Relaxed structures from a DFT study of 4H-SiC (P63mc) with In on 2.78% of the Si sites (1.3×10²¹ cm⁻³); periodic array of neutral dopants, site beside 4 C (hexagonal), at the undoped r2SCAN lattice

They can include metastable forms, forms that only their symmetry keeps from distorting, and reference structures, such as a clean host or a free molecule. Many lattices were held, and may come from another functional.

A doped cell (36 C, 1 In and 35 Si atoms, net moment 0.8 μB), relaxed in r2SCAN on the undoped crystal's lattice:
72
Lattice="9.2335 0 0 -4.6167 7.9964 0 0 0 10.0772" pbc="T T T"
In 0 0 0.031
Si 3.097 0 0.002
Si 6.136 0 0.002
Si -1.548 2.682 0.002
Si 1.548 2.682 0.002
Si 4.617 2.665 0.003
Si -3.068 5.314 0.002
Si 3.068 5.314 0.002
C -1.535 2.662 1.89
C 1.535 2.662 1.89
C 4.617 2.665 1.888
C -3.079 5.337 1.89
C 0 5.331 1.878
C 3.079 5.337 1.89
C -1.544 7.995 1.89
C 1.544 7.995 1.89
C 0 0 2.134
Si 3.077 1.777 2.52
Si 6.156 1.777 2.52
Si -1.538 4.443 2.514
Si 1.538 4.443 2.514
Si 4.617 4.443 2.52
Si 0 7.107 2.514
Si 0 1.784 2.571
Si -3.072 7.105 2.571
Si 3.072 7.105 2.571
C 3.077 1.776 4.414
C 6.157 1.776 4.414
C -1.536 4.444 4.402
C 1.536 4.444 4.402
C 4.617 4.443 4.414
C 0 7.105 4.402
C 0 1.798 4.452
C -3.06 7.098 4.452
C 3.06 7.098 4.452
Si 0 0 5.044
Si -1.54 2.676 5.038
Si 1.54 2.676 5.038
Si 4.617 2.665 5.037
Si -3.069 5.324 5.038
Si 0 5.331 5.03
Si 3.069 5.324 5.038
Si -1.529 7.992 5.038
Si 1.529 7.992 5.038
C 0 0 6.948
C -1.542 2.681 6.911
C 1.542 2.681 6.911
C 4.617 2.665 6.93
C -3.067 5.32 6.911
C 0 5.331 6.92
C 3.067 5.32 6.911
C -1.524 7.992 6.911
C 1.524 7.992 6.911
Si 1.571 0.907 7.53
Si 7.663 0.907 7.53
Si 0 3.553 7.548
Si -1.539 6.22 7.548
Si 1.539 6.22 7.548
Si 4.617 6.183 7.53
Si 4.617 0.888 7.559
Si 3.077 3.554 7.559
Si 6.156 3.554 7.559
C 1.727 0.997 9.364
C 7.507 0.997 9.364
C 0 3.552 9.445
C 4.617 6.002 9.364
C -1.54 6.22 9.445
C 1.54 6.22 9.445
C 4.617 0.888 9.453
C 3.078 3.554 9.453
C 6.156 3.554 9.453
Si 0 5.331 10.07

A doped cell (36 C, 1 In and 35 Si atoms, net moment 0.7 μB), relaxed in r2SCAN on the undoped crystal's lattice:
72
Lattice="9.2335 0 0 -4.6167 7.9964 0 0 0 10.0772" pbc="T T T"
Si -1.538 2.665 0.005
Si -3.078 5.331 0.005
Si 0.001 5.331 0.005
C 0.188 0.107 1.802
C 5.97 0.107 1.802
C 3.079 5.115 1.802
C 3.078 0.002 1.886
C -1.538 2.665 1.894
C 1.542 2.664 1.886
C 4.615 2.664 1.886
C -3.078 5.331 1.894
C 0.001 5.331 1.894
Si 0.015 1.791 2.524
Si 3.078 1.777 2.522
Si 6.143 1.791 2.524
Si -1.538 4.442 2.527
Si 1.534 4.423 2.524
Si 4.623 4.423 2.524
Si -3.058 7.112 2.524
Si -0.019 7.112 2.524
In 3.079 7.108 2.545
C 0 1.771 4.418
C 3.079 1.777 4.413
C 6.157 1.771 4.417
C -1.538 4.442 4.419
C 1.544 4.446 4.417
C 4.613 4.445 4.417
C -3.082 7.109 4.418
C 0.006 7.11 4.417
C 3.079 7.108 4.65
Si -1.538 2.663 5.041
Si 1.539 2.666 5.036
Si 4.618 2.666 5.036
Si 0.003 5.332 5.041
Si 6.154 5.332 5.041
Si -1.538 7.995 5.036
Si 0.006 0.002 5.092
Si 6.152 0.003 5.091
Si 3.078 5.325 5.092
C -1.538 2.665 6.93
C 1.538 2.666 6.917
C 4.619 2.666 6.918
C -3.077 5.331 6.93
C 0.001 5.331 6.929
C -1.538 7.994 6.918
C 0.018 0.01 6.967
C 6.139 0.01 6.967
C 3.078 5.31 6.967
Si 1.554 0.897 7.556
Si 4.603 0.896 7.557
Si 7.695 0.891 7.571
Si 3.079 3.537 7.556
Si 0.002 3.553 7.558
Si 6.155 3.553 7.558
Si -1.538 6.22 7.558
Si 1.537 6.217 7.57
Si 4.62 6.217 7.571
C 1.562 0.901 9.428
C 4.595 0.901 9.428
C 3.079 3.528 9.428
C 7.695 0.891 9.461
C 0.002 3.553 9.455
C 6.155 3.553 9.455
C -1.538 6.22 9.455
C 1.537 6.218 9.461
C 4.62 6.218 9.461
Si 0.027 0.015 10.05
Si 6.13 0.015 10.049
Si 3.079 5.3 10.049
Si 3.079 0.004 10.075
Si 1.544 2.663 10.075
Si 4.614 2.663 10.075
